Relaxed crystal structures

CrCo3 (P-6m2), relaxed in r2SCAN:
{"group": "P-6m2", "cell": {"a": 2.482, "c": 8.09}, "sites": [["Cr", "1a", 0, 0, 0], ["Co", "1b", 0, 0, 0.5], ["Co", "2h", "1/3", "2/3", 0.2526]]}

CrIr3 (P-6m2), relaxed in r2SCAN:
{"group": "P-6m2", "cell": {"a": 2.718, "c": 8.634}, "sites": [["Cr", "1a", 0, 0, 0], ["Ir", "1b", 0, 0, 0.5], ["Ir", "2h", "1/3", "2/3", 0.2384]]}

MoCo3 (P-6m2), relaxed in r2SCAN:
{"group": "P-6m2", "cell": {"a": 2.595, "c": 8.286}, "sites": [["Mo", "1a", 0, 0, 0], ["Co", "1b", 0, 0, 0.5], ["Co", "2h", "1/3", "2/3", 0.2675]]}

WRe3 (P-6m2), relaxed in r2SCAN:
{"group": "P-6m2", "cell": {"a": 2.763, "c": 9.119}, "sites": [["W", "1a", 0, 0, 0], ["Re", "1b", 0, 0, 0.5], ["Re", "2h", "1/3", "2/3", 0.2578]]}

CrCo3 (P-6m2), relaxed in OFR2:
{"group": "P-6m2", "cell": {"a": 2.467, "c": 7.914}, "sites": [["Cr", "1a", 0, 0, 0], ["Co", "1b", 0, 0, 0.5], ["Co", "2h", "1/3", "2/3", 0.2495]]}
